Relaxed structures: Fm-3m Pt(111) on Cmc21 MoP2(111)

10 cells of Pt(111) on 2 of MoP2(111), with [01-1] along [1-10]; the film is strained by +4.5% and −3.2% in the plane and −0.8% along its normal. The learned potential PET-MAD placed the film on the substrate, for up to three pairs of terminations. DFT then relaxed up to 6 Å on each side of the interface, with the rest of the substrate held and the rest of the film rigid, and the same atoms of each slab alone.

The interface (Mo20P40Pt60), relaxed in r2SCAN+rVV10:
120
Lattice="5.8099 0 0 1.714 11.6832 0 0 0 38.4" pbc="T T F"
P 3.014 1.026 6.782
P 3.871 6.867 6.782
Mo 3.128 3.263 7.339
Mo 3.985 9.105 7.339
P 5.23 4.483 7.618
P 6.087 10.325 7.618
P 2.35 5.564 7.678
P 3.207 11.406 7.678
Mo 5.096 0.909 8.022
Mo 5.954 6.75 8.022
P 0.838 2.858 8.06
P 1.695 8.7 8.06
P 3.752 2.503 9.4
P 4.609 8.344 9.4
Mo 3.937 4.959 9.729
Mo 4.794 10.8 9.729
P 5.275 0.139 10.258
P 6.132 5.981 10.258
P 2.33 1.331 10.516
Mo 5.953 2.531 10.531
P 3.187 7.173 10.516
Mo 6.81 8.372 10.531
P 1.732 4.42 10.736
P 2.589 10.261 10.736
P 4.636 4.088 11.93
P 5.493 9.93 11.93
Mo 3.948 0.7 12.3
Mo 4.805 6.542 12.3
P 0.317 1.738 12.868
P 1.174 7.58 12.868
P 3.223 2.952 13.088
Mo 1.005 4.115 13.113
P 4.08 8.794 13.088
Mo 1.862 9.957 13.113
P 1.73 0.187 13.345
P 2.587 6.029 13.345
P 5.495 5.664 14.517
P 6.361 11.521 14.511
Mo 4.816 2.272 14.897
Mo 5.663 8.109 14.885
P 2.039 9.157 15.448
P 1.183 3.317 15.465
P 4.098 4.534 15.707
Mo 1.851 5.679 15.707
P 4.951 10.368 15.661
Mo 2.718 11.519 15.7
P 2.588 1.74 15.891
P 3.427 7.574 15.907
P 6.313 7.267 17.127
P 5.521 1.457 17.167
Mo 6.53 9.672 17.431
Mo 5.669 3.852 17.478
P 2.033 4.843 18.135
P 2.884 10.707 18.146
P 4.033 0.22 18.177
Mo 1.876 1.45 18.22
Mo 2.645 7.303 18.25
P 4.331 9.109 18.301
P 4.891 6.133 18.391
P 3.53 3.303 18.462
Pt 6.272 6.884 20.186
Pt 1.861 9.152 20.176
Pt 0.354 2.201 20.308
Pt 4.784 4.506 20.268
Pt 6.284 11.58 20.349
Pt 1.807 4.601 20.448
Pt 3.319 11.492 20.36
Pt 3.171 2.207 20.49
Pt 4.867 9.221 20.473
Pt 3.412 6.881 20.629
Pt 6.333 9.988 22.65
Pt 0.261 0.635 22.657
Pt 3.145 0.604 22.681
Pt 1.744 2.964 22.719
Pt 4.688 2.958 22.676
Pt 6.156 5.293 22.685
Pt 1.851 7.616 22.669
Pt 3.361 9.939 22.673
Pt 3.295 5.256 22.753
Pt 4.852 7.648 22.768
Pt 1.738 1.327 24.94
Pt 4.644 1.333 24.918
Pt 6.141 3.672 24.944
Pt 1.839 6.015 24.939
Pt 3.352 8.357 24.944
Pt 6.292 8.373 24.941
Pt 1.962 10.7 24.917
Pt 4.864 10.678 24.922
Pt 3.238 3.662 24.956
Pt 4.756 6.017 24.954
Pt 0.314 2.071 27.158
Pt 3.219 2.071 27.158
Pt 1.819 4.407 27.158
Pt 4.724 4.407 27.158
Pt 3.324 6.744 27.158
Pt 6.229 6.744 27.158
Pt 1.923 9.081 27.158
Pt 4.828 9.081 27.158
Pt 3.428 11.417 27.158
Pt 6.333 11.417 27.158
Pt 0.277 0.452 29.381
Pt 3.182 0.452 29.381
Pt 1.782 2.788 29.381
Pt 4.687 2.788 29.381
Pt 3.287 5.125 29.381
Pt 6.191 5.125 29.381
Pt 1.886 7.462 29.381
Pt 4.791 7.462 29.381
Pt 3.391 9.799 29.381
Pt 6.296 9.799 29.381
Pt 1.745 1.16 31.639
Pt 4.65 1.16 31.639
Pt 3.25 3.496 31.639
Pt 6.155 3.496 31.639
Pt 1.85 5.833 31.639
Pt 4.755 5.833 31.639
Pt 3.355 8.17 31.639
Pt 6.26 8.17 31.639
Pt 1.954 10.506 31.639
Pt 4.859 10.506 31.639

The strained slab of Fm-3m Pt(111) alone (Pt60), relaxed in r2SCAN+rVV10:
60
Lattice="5.8099 0 0 1.714 11.6832 0 0 0 25.6" pbc="T T F"
Pt 0.377 2.203 7.23
Pt 3.281 2.203 7.23
Pt 1.882 4.54 7.23
Pt 4.786 4.54 7.23
Pt 3.386 6.877 7.23
Pt 6.292 6.876 7.23
Pt 1.986 9.213 7.23
Pt 4.891 9.213 7.23
Pt 3.491 11.55 7.23
Pt 6.395 11.55 7.23
Pt 0.323 0.564 9.488
Pt 3.229 0.565 9.489
Pt 1.828 2.901 9.489
Pt 4.733 2.901 9.489
Pt 3.334 5.238 9.489
Pt 6.238 5.237 9.488
Pt 1.934 7.574 9.489
Pt 4.839 7.574 9.489
Pt 3.438 9.911 9.489
Pt 6.343 9.911 9.489
Pt 1.78 1.29 11.703
Pt 4.685 1.29 11.703
Pt 3.285 3.626 11.703
Pt 6.19 3.627 11.703
Pt 1.885 5.963 11.703
Pt 4.79 5.963 11.703
Pt 3.39 8.3 11.703
Pt 6.295 8.3 11.703
Pt 1.99 10.636 11.703
Pt 4.895 10.636 11.703
Pt 0.341 2.018 13.913
Pt 3.245 2.018 13.913
Pt 1.845 4.355 13.913
Pt 4.75 4.355 13.913
Pt 3.35 6.692 13.913
Pt 6.255 6.692 13.913
Pt 1.95 9.028 13.913
Pt 4.855 9.028 13.913
Pt 3.455 11.365 13.913
Pt 6.36 11.365 13.913
Pt 0.303 0.4 16.136
Pt 3.208 0.4 16.136
Pt 1.808 2.736 16.136
Pt 4.713 2.736 16.136
Pt 3.313 5.073 16.136
Pt 6.218 5.073 16.136
Pt 1.913 7.409 16.136
Pt 4.818 7.409 16.136
Pt 3.418 9.746 16.136
Pt 6.323 9.746 16.136
Pt 1.772 1.107 18.394
Pt 4.677 1.107 18.394
Pt 3.277 3.444 18.394
Pt 6.182 3.444 18.394
Pt 1.876 5.781 18.394
Pt 4.781 5.781 18.394
Pt 3.381 8.117 18.394
Pt 6.286 8.117 18.394
Pt 1.981 10.454 18.394
Pt 4.886 10.454 18.394
